Relaxed structures from a DFT study of interstitial H near the interface of amorphous Al2O3 on amorphous InGaZn4O7

They can include metastable forms and reference structures, such as a clean host or a free molecule. Learned potentials proposed many of the starting structures, and made any amorphous part.

A periodic cell (Al52Ga11HIn11O155Zn44, net moment 1 μB), relaxed in r2SCAN:
274
Lattice="11 0 0 0 11 0 0 0 25.5228" pbc="T T T"
Zn 3.559 4.393 0.05
Al 3.615 1.35 0.053
Zn 0.55 1.328 0.214
O 5.512 3.889 0.175
O 8.556 7.749 0.173
Al 10.678 4.576 0.355
Zn 2.239 6.969 0.386
Zn 10.51 7.901 0.443
Zn 5.082 8.631 0.384
Ga 6.639 0.497 0.517
O 6.998 9.727 0.583
In 7.557 5.811 0.669
O 3.2 8.84 0.793
Zn 8.615 2.299 1.431
O 2.987 5.598 1.445
O 6.005 7.194 1.433
O 3.95 1.868 1.711
O 10.421 1.553 1.843
O 6.869 1.363 2.124
O 7.758 3.979 2.071
O 10.849 4.47 2.146
O 0.869 7.599 2.093
In 7.745 8.449 2.124
In 5.696 3.193 2.281
Zn 4.457 6.515 2.39
Zn 1.351 5.697 2.59
O 8.689 6.596 2.566
Zn 2.36 8.895 2.638
Zn 10.727 10.891 2.81
O 9.541 9.362 2.955
O 1.675 10.677 3.041
Ga 3.049 0.949 3.063
Zn 0.334 2.774 3.173
O 4.868 4.875 3.332
Zn 10.484 7.681 3.535
In 8.946 4.816 3.644
O 3.795 7.906 3.627
O 6.952 9.581 3.656
O 2.161 2.431 3.812
O 4.407 10.979 3.825
Zn 6.314 0.618 3.854
O 5.487 2.509 4.391
Zn 5.263 8.955 4.448
O 1.952 5.461 4.452
Ga 8.649 10.015 4.604
O 10.203 3.362 4.713
In 3.428 3.841 4.681
O 10.287 0.162 4.798
Zn 5.739 5.753 4.84
O 0.927 8.37 4.849
O 9.959 6.299 5.041
Zn 2.608 7.298 5.083
Zn 1.018 10.315 5.246
O 7.566 5.016 5.278
O 7.673 0.439 5.356
O 6.356 7.385 5.574
Zn 4.316 0.538 5.7
In 0.382 4.82 5.757
O 8.928 8.636 5.795
Zn 9.446 1.578 5.913
Ga 8.131 6.861 5.918
O 4.654 4.662 6.105
O 2.462 0.25 6.175
In 6.463 3.241 6.181
O 5.07 9.763 6.212
In 10.757 7.943 6.607
O 1.853 3.584 6.657
O 3.277 7.728 6.834
Zn 6.659 10.798 6.915
O 5.419 1.463 7.044
Zn 1.546 1.655 7.021
O 8.219 2.475 7.139
Zn 5.374 8.157 7.253
O 0.594 6.164 7.432
O 0.788 9.518 7.427
Zn 2.856 9.607 7.396
O 10.731 1.494 7.587
O 8.758 6.892 7.735
Zn 4.698 5.119 7.987
O 6.267 4.04 8.212
Zn 2.369 6.793 8.224
O 6.777 9.609 8.428
Zn 9.726 2.875 8.537
Ga 1.998 3.839 8.52
O 5.611 6.76 8.542
Zn 4.259 1.186 8.576
Zn 0.071 10.848 8.626
Zn 7.013 2.346 8.782
O 2.587 2.122 8.884
Zn 7.316 5.627 8.853
Zn 10.26 5.727 8.943
O 3.873 10.301 8.919
O 3.133 5.128 9.133
In 8.371 8.507 9.167
O 8.81 4.475 9.338
O 0.415 4.011 9.409
O 9.541 10.148 9.683
O 2.367 7.737 9.845
O 5.711 1.395 9.932
O 8.58 2.047 10.064
Zn 5.715 10.229 10.071
O 10.436 7.159 10.24
O 1.185 10.974 10.242
O 7.541 7.074 10.428
Zn 5.536 7.28 10.4
In 2.862 9.612 10.683
Ga 8.579 0.378 10.814
In 2.16 1.703 10.971
Ga 1.082 7.27 11.043
Ga 8.437 3.685 11.099
Zn 3.475 5.116 11.222
O 4.78 8.845 11.246
O 6.615 3.915 11.336
O 7.204 10.347 11.335
Ga 5.425 2.483 11.379
Zn 0.421 4.405 11.37
Zn 10.807 9.998 11.4
O 3.72 3.194 11.512
Zn 8.991 6.951 11.741
O 3.497 0.319 11.807
O 9.618 4.946 11.835
O 4.948 6.143 11.946
O 1.708 5.779 12.037
O 1.204 8.817 12.031
O 0.738 2.667 12.149
O 9.793 0.431 12.181
O 9.412 8.651 12.647
Zn 6.482 5.31 12.765
O 8.456 2.642 12.867
Zn 4.747 7.848 12.981
Zn 7.753 9.582 13.019
O 5.647 1.628 13.114
Ga 10.191 1.995 13.124
Al 4.134 0.538 13.408
O 8.011 6.235 13.609
Zn 0.03 8.592 13.68
Zn 9.678 5.287 13.791
O 3.017 7.534 13.869
Zn 4.312 3.274 14.042
Al 2.004 6.079 14.015
Ga 7.116 2.428 14.101
Zn 1.582 2.689 14.131
O 6.351 8.321 14.105
O 2.723 4.436 14.219
O 0.222 6.676 14.216
O 3.205 1.669 14.283
O 6.185 4.077 14.324
O 4.241 9.987 14.322
O 0.211 1.252 14.411
O 10.528 3.716 14.364
O 7.216 10.639 14.598
O 1.259 9.641 14.806
Al 2.87 8.925 14.928
Al 7.582 7.313 14.971
Al 5.795 9.761 15.249
Al 0.378 10.998 15.543
O 7.799 1.895 15.753
O 9.057 7.819 15.85
O 9.72 10.425 15.943
Al 8.136 0.188 15.966
Al 5.891 4.775 16.049
O 4.345 5.699 16.004
O 1.814 6.016 15.984
Al 0.171 6.717 16.048
O 4.583 3.251 16.144
Al 10.745 3.752 16.087
Al 2.955 4.442 16.135
O 1.487 3.256 16.247
O 6.833 6.369 16.234
O 5.325 0.161 16.548
O 10.069 5.399 16.519
O 3.204 8.426 16.578
O 6.37 8.901 16.698
O 7.384 4.149 16.979
O 0.36 8.237 17.013
Al 9.742 8.975 16.965
O 0.914 0.527 17.053
Al 4.829 1.786 17.091
O 9.849 2.85 17.238
Al 3.504 6.496 17.401
Al 1.611 1.998 17.521
Al 7.952 2.529 17.521
Al 8.526 5.385 17.515
O 7.74 0.021 17.716
Al 6.415 7.462 17.797
Al 1.938 8.671 17.81
O 3.281 1.539 17.935
O 3.058 4.731 17.925
Al 6.079 10.251 17.974
O 6.156 2.328 18.197
O 5.016 6.559 18.434
H 10.769 6.441 18.625
O 7.768 6.6 18.573
O 2.414 7.212 18.621
O 9.486 9.431 18.667
O 2.215 10.04 18.844
O 1.087 2.94 18.92
O 8.773 1.906 19.1
Al 10.19 3.073 19.096
O 9.164 4.578 19.076
O 5.981 8.824 19.078
Al 8.939 0.143 19.239
O 5.083 0.133 19.326
Al 3.324 0.351 19.253
Al 2.504 4.181 19.48
Al 5.734 3.09 19.713
O 3.935 3.101 20.102
O 6.447 4.684 20.051
O 1.133 5.295 20.076
Al 8.173 5.616 20.149
Al 5.187 5.928 20.077
Al 9.999 8.49 20.06
O 0.726 8.411 20.169
O 10.671 0.259 20.263
Al 2.028 6.971 20.337
Al 1.175 10.147 20.426
O 9.315 6.991 20.48
O 3.564 5.578 20.635
Al 5.04 8.642 20.572
O 7.751 10.804 20.556
O 2.442 0.426 20.796
Al 6.1 0.341 20.86
O 10.522 3.033 20.94
O 3.31 8.335 20.984
O 5.901 2.065 21.145
O 5.852 7.152 21.19
Al 0.563 4.36 21.431
O 9.517 9.185 21.645
Al 10.737 1.433 21.672
O 5.296 9.982 21.666
Al 4.254 2.628 21.847
O 2.182 3.76 22.048
O 8.363 5.535 22.03
O 1.829 6.639 22.146
Al 9.019 7.289 22.202
Al 8.401 10.481 22.228
O 0.945 10.072 22.368
O 9.229 1.127 22.527
Al 3.279 5.332 22.512
Al 2.344 0.32 22.589
O 3.958 1.146 22.776
O 4.71 4.08 22.816
Al 2.97 8.068 22.759
O 1.06 1.619 22.94
O 6.833 0.318 23.004
O 10.782 4.806 22.973
O 7.625 7.934 23.013
Al 5.968 7.213 23.088
O 4.206 6.823 23.165
Al 8.948 4.572 23.349
O 10.431 7.488 23.283
O 7.545 3.37 23.408
Al 10.61 9.307 23.378
Al 5.066 10.564 23.393
O 3.252 9.844 23.496
Al 7.896 1.652 23.562
Al 0.817 6.354 23.669
Al 1.639 3.261 23.781
O 8.959 9.944 23.898
Al 6.032 4.211 24.006
O 2.273 5.087 24.095
O 5.747 8.864 24.1
O 6.53 5.874 24.214
O 1.936 7.861 24.238
Al 7.694 8.887 24.56
O 3.021 2.736 24.763
Al 2.115 9.568 25.021
O 5.043 0.413 25.092
O 0.393 3.156 25.119
O 9.069 4.727 25.133
O 0.291 9.535 25.094
O 8.019 1.468 25.288
O 0.337 6.143 25.437
O 2.171 0.32 25.513

A periodic cell (Al52Ga11HIn11O155Zn44, net moment 1 μB), relaxed in r2SCAN:
274
Lattice="11 0 0 0 11 0 0 0 25.5228" pbc="T T T"
Al 3.63 1.341 0.065
Zn 3.587 4.394 0.065
Zn 0.565 1.334 0.231
O 5.543 3.913 0.165
O 8.557 7.733 0.162
Al 10.682 4.574 0.344
Zn 2.221 6.972 0.399
Zn 5.084 8.619 0.395
Ga 6.644 0.485 0.519
Zn 10.505 7.89 0.455
O 6.997 9.712 0.59
In 7.558 5.785 0.674
O 3.2 8.835 0.788
Zn 8.621 2.289 1.437
O 2.991 5.595 1.441
O 6.008 7.18 1.422
O 3.967 1.866 1.712
O 10.422 1.538 1.834
O 6.877 1.353 2.122
O 7.754 3.964 2.066
O 10.851 4.464 2.131
O 0.875 7.588 2.068
In 7.748 8.428 2.135
In 5.7 3.18 2.299
Zn 4.468 6.498 2.396
O 8.693 6.572 2.541
Zn 1.356 5.675 2.598
Zn 2.363 8.882 2.653
Zn 10.729 10.885 2.819
O 9.548 9.339 2.973
O 1.685 10.672 3.031
Ga 3.061 0.943 3.067
Zn 0.337 2.773 3.171
O 4.879 4.859 3.342
Zn 10.507 7.665 3.525
In 8.944 4.805 3.643
O 3.804 7.891 3.626
O 6.969 9.555 3.68
Zn 6.354 0.581 3.836
O 2.166 2.427 3.801
O 4.434 10.95 3.786
O 5.461 2.464 4.425
Zn 5.243 8.977 4.444
O 1.938 5.462 4.463
Ga 8.677 9.994 4.633
O 10.2 3.357 4.711
In 3.415 3.847 4.698
O 10.307 0.149 4.805
Zn 5.75 5.767 4.844
O 0.972 8.382 4.809
O 9.951 6.329 5.042
Zn 2.632 7.271 5.094
Zn 1.076 10.342 5.221
O 7.57 5.011 5.28
O 7.689 0.426 5.357
Zn 4.388 0.643 5.637
O 6.383 7.397 5.581
In 0.36 4.834 5.786
Zn 9.46 1.603 5.881
Ga 8.157 6.858 5.939
O 8.943 8.655 5.884
O 2.529 0.326 6.119
O 4.671 4.67 6.105
In 6.477 3.256 6.182
O 5.011 9.777 6.222
In 10.821 7.986 6.573
O 1.883 3.623 6.664
O 3.306 7.696 6.849
Zn 6.661 10.774 6.898
Zn 1.567 1.696 6.964
O 5.476 1.456 7.075
O 8.235 2.481 7.138
Zn 5.418 8.133 7.238
Zn 3.003 9.645 7.265
O 0.897 9.553 7.365
O 0.567 6.21 7.48
O 10.762 1.523 7.562
O 8.697 6.823 7.776
Zn 4.682 5.117 7.983
O 6.242 4.012 8.234
Zn 2.354 6.841 8.256
O 6.79 9.559 8.391
Zn 9.728 2.897 8.503
Ga 1.997 3.866 8.524
Zn 0.104 10.853 8.524
Zn 4.259 1.202 8.555
O 5.601 6.743 8.558
Zn 7.005 2.308 8.756
Zn 7.298 5.596 8.841
O 2.62 2.164 8.915
O 3.903 10.304 8.899
Zn 10.219 5.752 8.967
O 3.124 5.162 9.162
In 8.373 8.46 9.172
O 0.414 4.032 9.413
O 8.796 4.454 9.364
O 9.598 10.117 9.628
O 5.717 1.348 9.94
O 2.226 7.763 9.899
Zn 5.7 10.183 9.999
O 8.61 2.002 10.052
O 1.234 10.996 10.169
O 10.293 7.155 10.374
Zn 5.526 7.254 10.411
O 7.505 7.074 10.477
In 2.873 9.607 10.617
Ga 8.582 0.314 10.717
In 2.182 1.722 10.973
Ga 8.438 3.633 11.089
Ga 0.974 7.258 11.11
Zn 3.442 5.114 11.201
O 4.748 8.824 11.233
O 7.24 10.228 11.22
O 6.616 3.844 11.331
Zn 10.917 10.119 11.279
Ga 5.423 2.428 11.38
Zn 0.418 4.343 11.365
O 3.735 3.189 11.586
O 3.437 0.274 11.818
O 9.627 4.856 11.849
Zn 8.865 6.886 11.84
O 4.91 6.12 11.959
O 0.657 2.569 12.135
O 1.664 5.762 12.056
O 0.971 8.796 12.116
O 9.677 0.226 12.219
Zn 6.41 5.216 12.737
O 8.441 2.541 12.876
Zn 4.722 7.835 12.978
Zn 7.66 9.738 12.995
O 5.614 1.549 13.11
Ga 10.14 1.842 13.089
Al 4.066 0.522 13.416
O 8.971 8.35 13.397
O 7.967 6.034 13.576
Zn 10.868 8.572 13.735
Zn 9.693 5.175 13.774
O 2.978 7.541 13.849
Zn 4.244 3.262 13.956
Al 1.988 6.071 13.999
Ga 7.087 2.335 14.11
O 6.29 8.38 14.075
O 3.12 1.676 14.24
Zn 1.48 2.68 14.163
O 2.681 4.431 14.227
O 6.147 3.987 14.292
O 0.209 6.636 14.271
O 0.138 1.165 14.411
O 10.546 3.668 14.447
O 4.178 10.002 14.364
O 7.162 10.72 14.625
Al 7.734 7.443 14.669
Al 2.823 8.912 14.933
O 1.186 9.575 14.861
Al 5.756 9.777 15.253
Al 0.315 10.941 15.573
O 7.838 1.918 15.785
Al 8.109 0.194 16.017
Al 5.91 4.8 15.954
O 4.366 5.693 15.981
O 1.881 6.029 16.023
O 6.86 6.439 16.009
O 9.652 10.312 15.952
O 4.549 3.241 16.101
Al 2.989 4.405 16.125
Al 0.244 6.683 16.092
O 8.999 7.596 16.089
Al 10.749 3.761 16.167
O 1.49 3.246 16.273
O 5.319 0.192 16.565
O 10.138 5.402 16.624
O 3.182 8.416 16.583
O 6.366 8.953 16.707
O 7.479 4.29 16.899
Al 8.366 5.874 16.934
Al 9.717 8.909 17.032
O 0.854 0.523 17.066
Al 4.834 1.82 17.083
O 0.337 8.179 17.1
O 9.879 2.844 17.325
Al 3.474 6.488 17.357
Al 1.621 1.971 17.518
Al 7.989 2.664 17.493
O 7.727 0.043 17.759
Al 6.371 7.536 17.795
Al 1.938 8.663 17.839
O 3.288 1.529 17.924
O 3.078 4.718 17.919
Al 6.068 10.297 17.994
O 6.181 2.427 18.134
O 5.013 6.569 18.39
O 7.772 6.603 18.456
O 2.415 7.192 18.625
O 9.461 9.463 18.685
O 2.242 10.05 18.842
O 1.13 2.905 18.937
O 8.711 1.982 19.148
O 5.946 8.851 19.077
Al 10.26 2.942 19.168
Al 8.899 0.189 19.253
Al 3.346 0.371 19.264
O 9.489 4.647 19.345
H 10.264 5.245 19.341
O 5.109 0.193 19.35
Al 2.529 4.174 19.477
Al 5.772 3.096 19.695
O 6.494 4.709 19.983
Al 5.182 5.924 20.031
O 3.972 3.103 20.083
O 1.102 5.275 20.071
Al 8.15 5.678 20.07
Al 10 8.567 20.082
O 10.663 0.267 20.231
O 0.727 8.425 20.151
Al 2.032 6.963 20.338
O 9.267 7.067 20.407
Al 1.185 10.165 20.409
O 3.561 5.568 20.606
Al 5.033 8.639 20.579
O 7.751 10.805 20.576
O 2.442 0.441 20.794
Al 6.112 0.361 20.918
O 10.61 2.928 20.987
O 3.304 8.334 20.981
O 5.942 2.1 21.141
O 5.857 7.139 21.15
Al 0.592 4.303 21.449
Al 10.789 1.343 21.741
O 9.528 9.208 21.665
O 5.297 9.973 21.669
Al 4.28 2.64 21.836
O 2.223 3.744 22.039
O 8.382 5.565 21.98
O 1.844 6.627 22.134
Al 9.018 7.3 22.168
O 0.902 10.143 22.346
Al 8.39 10.473 22.253
Al 3.296 5.326 22.509
Al 2.371 0.326 22.595
O 9.248 1.099 22.552
O 3.996 1.141 22.743
O 4.736 4.094 22.793
Al 2.983 8.056 22.76
O 10.786 4.808 22.949
O 6.827 0.336 22.978
O 1.111 1.616 22.987
O 7.624 7.962 22.976
O 4.225 6.819 23.138
Al 5.984 7.209 23.07
O 10.441 7.488 23.24
Al 8.947 4.6 23.32
O 7.56 3.38 23.373
Al 10.603 9.309 23.384
Al 5.068 10.552 23.4
O 3.242 9.846 23.479
Al 7.906 1.665 23.557
Al 0.82 6.349 23.654
Al 1.684 3.255 23.801
O 8.948 9.937 23.917
Al 6.051 4.218 23.994
O 2.29 5.079 24.082
O 5.747 8.855 24.098
O 6.565 5.879 24.176
O 1.945 7.855 24.224
Al 7.691 8.869 24.568
O 3.08 2.735 24.754
Al 2.117 9.564 25.026
O 5.048 0.398 25.086
O 0.431 3.163 25.122
O 9.077 4.723 25.107
O 0.297 9.523 25.081
O 8.002 1.475 25.279
O 0.337 6.141 25.411
O 2.182 0.319 25.505

A periodic cell (Al52Ga11HIn11O155Zn44, net moment 1 μB), relaxed in r2SCAN:
274
Lattice="11 0 0 0 11 0 0 0 25.5228" pbc="T T T"
Al 3.627 1.357 0.04
O 5.483 3.826 0.148
Zn 3.544 4.378 0.078
O 8.59 7.759 0.178
Zn 0.566 1.351 0.265
Al 10.649 4.578 0.333
Zn 2.194 6.976 0.409
Zn 5.089 8.623 0.38
Ga 6.643 0.496 0.497
O 7.043 9.732 0.542
Zn 10.501 7.869 0.613
In 7.556 5.798 0.684
O 3.212 8.836 0.804
Zn 8.611 2.279 1.429
O 2.982 5.603 1.433
O 5.999 7.196 1.407
O 3.947 1.859 1.696
O 10.411 1.534 1.839
O 7.744 3.96 2.044
O 6.87 1.347 2.104
O 10.841 4.458 2.117
O 0.886 7.568 2.116
In 7.746 8.442 2.127
In 5.69 3.178 2.291
Zn 4.462 6.508 2.396
O 8.651 6.559 2.523
Zn 1.355 5.646 2.611
Zn 2.38 8.889 2.68
Zn 10.743 10.874 2.821
O 9.56 9.326 2.958
O 1.687 10.673 2.984
Ga 3.052 0.946 3.063
Zn 0.325 2.763 3.179
O 4.868 4.866 3.329
In 8.934 4.801 3.635
Zn 10.525 7.687 3.595
O 3.81 7.895 3.636
O 6.966 9.581 3.653
Zn 6.334 0.612 3.848
O 2.16 2.429 3.798
O 4.419 10.969 3.808
O 5.492 2.49 4.398
O 1.951 5.459 4.466
Zn 5.265 8.969 4.456
Ga 8.664 10.009 4.615
O 10.189 3.349 4.706
In 3.421 3.834 4.705
O 10.298 0.153 4.796
Zn 5.743 5.763 4.836
O 0.963 8.386 4.865
O 9.954 6.311 5.02
Zn 2.627 7.278 5.103
O 7.567 5.019 5.275
Zn 1.016 10.328 5.306
O 7.685 0.437 5.355
O 6.371 7.4 5.567
Zn 4.345 0.585 5.673
In 0.369 4.813 5.772
O 8.944 8.647 5.826
Zn 9.454 1.596 5.897
Ga 8.147 6.863 5.912
O 4.673 4.671 6.106
O 2.493 0.28 6.165
In 6.476 3.255 6.183
O 5.056 9.782 6.221
In 10.783 7.962 6.629
O 1.883 3.593 6.662
O 3.304 7.729 6.846
Zn 6.663 10.809 6.915
Zn 1.558 1.672 7.014
O 5.439 1.475 7.055
O 8.227 2.476 7.144
Zn 5.396 8.155 7.243
O 0.61 6.181 7.442
O 0.827 9.55 7.421
Zn 2.928 9.631 7.362
O 10.744 1.502 7.585
O 8.751 6.872 7.738
Zn 4.704 5.126 7.986
O 6.271 4.042 8.227
Zn 2.383 6.812 8.238
O 6.78 9.617 8.429
Zn 9.728 2.887 8.524
Ga 2.005 3.853 8.523
O 5.616 6.766 8.547
Zn 4.262 1.204 8.569
Zn 0.082 10.861 8.626
Zn 7.017 2.338 8.774
Zn 7.322 5.632 8.842
O 2.605 2.146 8.923
Zn 10.267 5.731 8.929
O 3.887 10.32 8.933
In 8.379 8.506 9.138
O 3.146 5.135 9.154
O 8.816 4.483 9.348
O 0.425 4.02 9.418
O 9.549 10.147 9.693
O 5.71 1.404 9.939
O 2.387 7.742 9.871
O 8.588 2.05 10.071
Zn 5.719 10.236 10.065
O 10.449 7.16 10.241
O 1.187 10.986 10.256
O 7.543 7.093 10.431
Zn 5.541 7.299 10.397
In 2.867 9.631 10.681
Ga 8.579 0.377 10.811
In 2.161 1.72 10.983
Ga 1.088 7.28 11.05
Ga 8.444 3.695 11.089
Zn 3.481 5.13 11.2
O 4.781 8.859 11.26
Ga 5.436 2.483 11.383
O 6.625 3.913 11.36
Zn 0.419 4.422 11.362
Zn 10.812 10.006 11.391
O 7.192 10.371 11.35
O 3.743 3.214 11.607
Zn 8.999 6.957 11.717
O 3.482 0.332 11.834
O 9.617 4.963 11.84
O 4.944 6.153 11.946
O 1.709 5.79 12.057
O 1.193 8.823 12.051
O 9.782 0.418 12.198
O 0.737 2.687 12.164
O 9.389 8.631 12.672
Zn 6.48 5.324 12.755
O 8.473 2.664 12.883
Zn 4.727 7.85 12.973
Zn 7.743 9.581 13.013
O 5.65 1.629 13.129
Ga 10.195 1.99 13.111
Al 4.126 0.553 13.429
O 7.99 6.218 13.642
Zn 0.014 8.593 13.682
Zn 9.667 5.295 13.782
O 3.009 7.543 13.885
Zn 4.29 3.303 13.952
Al 2 6.088 13.995
Ga 7.11 2.452 14.088
Zn 1.58 2.717 14.139
O 6.305 8.286 14.145
O 2.724 4.46 14.244
O 0.229 6.679 14.247
O 3.208 1.689 14.316
O 6.168 4.089 14.329
O 4.216 9.994 14.336
O 0.221 1.279 14.409
O 10.544 3.761 14.393
O 7.189 10.6 14.608
O 1.231 9.634 14.849
Al 2.853 8.933 14.938
Al 7.564 7.306 14.98
Al 5.765 9.737 15.258
Al 0.374 0.028 15.541
O 7.777 1.894 15.742
O 9.028 7.848 15.829
Al 8.115 0.19 15.944
O 9.712 10.455 15.915
O 4.378 5.725 16.031
O 1.846 6.035 16.021
Al 10.742 3.792 16.109
Al 2.977 4.446 16.14
Al 5.88 4.751 16.054
Al 0.201 6.705 16.063
O 4.566 3.269 16.152
O 1.484 3.284 16.265
O 6.929 6.348 16.329
O 5.291 0.154 16.549
O 10.076 5.44 16.606
O 3.18 8.432 16.595
O 6.304 8.883 16.727
Al 9.742 8.994 16.902
O 7.355 4.129 16.993
O 0.884 0.546 17.067
Al 4.795 1.782 17.067
O 0.323 8.195 17.072
O 9.845 2.846 17.221
Al 3.478 6.518 17.393
Al 1.594 2.018 17.519
Al 7.939 2.518 17.506
Al 8.44 5.442 17.466
O 7.709 0.015 17.69
Al 1.915 8.674 17.82
O 3.256 1.543 17.938
O 3.055 4.746 17.942
Al 6.401 7.489 17.859
Al 6.045 10.259 17.977
O 6.125 2.303 18.188
O 4.987 6.595 18.465
O 2.385 7.213 18.636
O 9.455 9.427 18.596
O 7.76 6.628 18.683
O 2.175 10.047 18.849
O 1.068 2.964 18.924
O 9.108 4.547 19.043
O 8.765 1.89 19.068
Al 10.162 3.061 19.07
O 6.003 8.846 19.117
Al 8.891 0.131 19.2
O 5.036 0.125 19.333
Al 3.283 0.356 19.26
Al 2.463 4.197 19.48
Al 5.664 3.056 19.689
Al 10.001 8.475 19.942
O 6.378 4.655 20.034
O 3.879 3.094 20.103
O 1.023 5.333 20.099
Al 8.073 5.493 20.11
Al 5.133 5.922 20.087
H 10.495 6.192 20.139
O 0.711 8.426 20.18
O 10.613 0.198 20.279
O 9.709 6.769 20.326
Al 2.05 6.991 20.36
Al 1.142 10.148 20.437
O 7.706 10.867 20.512
O 3.498 5.573 20.625
Al 5.038 8.633 20.587
O 2.398 0.408 20.816
Al 6.059 0.344 20.86
O 10.491 3.005 20.923
O 3.305 8.327 20.995
O 5.855 2.066 21.14
O 5.827 7.129 21.206
Al 0.53 4.315 21.449
O 9.153 8.97 21.372
Al 10.715 1.407 21.67
O 5.279 9.976 21.668
Al 4.218 2.621 21.846
O 8.346 5.61 21.918
O 2.144 3.761 22.039
Al 8.388 10.448 22.146
O 1.824 6.652 22.155
Al 9.021 7.33 22.166
O 0.854 10.077 22.404
O 9.205 1.093 22.492
Al 3.244 5.327 22.532
Al 2.314 0.316 22.62
O 3.932 1.139 22.773
O 4.675 4.079 22.797
Al 2.966 8.063 22.783
O 1.038 1.625 22.925
O 10.703 4.856 22.925
O 6.835 0.288 22.983
Al 5.956 7.183 23.117
O 7.631 7.835 23.087
O 4.188 6.806 23.183
O 10.447 7.542 23.204
O 7.526 3.374 23.33
Al 8.87 4.631 23.313
Al 5.062 10.542 23.395
Al 7.887 1.647 23.522
O 3.229 9.834 23.487
Al 10.698 9.293 23.567
Al 0.787 6.363 23.662
Al 1.629 3.249 23.791
O 9.01 9.876 23.777
Al 5.999 4.17 24
O 2.226 5.079 24.087
O 5.735 8.851 24.083
O 6.532 5.817 24.194
O 1.902 7.882 24.244
Al 7.729 8.869 24.555
O 3.019 2.741 24.749
O 5.041 0.399 25.075
O 0.371 3.159 25.095
O 9.043 4.739 25.089
Al 2.136 9.572 25.07
O 8.009 1.476 25.247
O 0.307 9.524 25.233
O 2.171 0.341 25.447
O 0.296 6.156 25.413
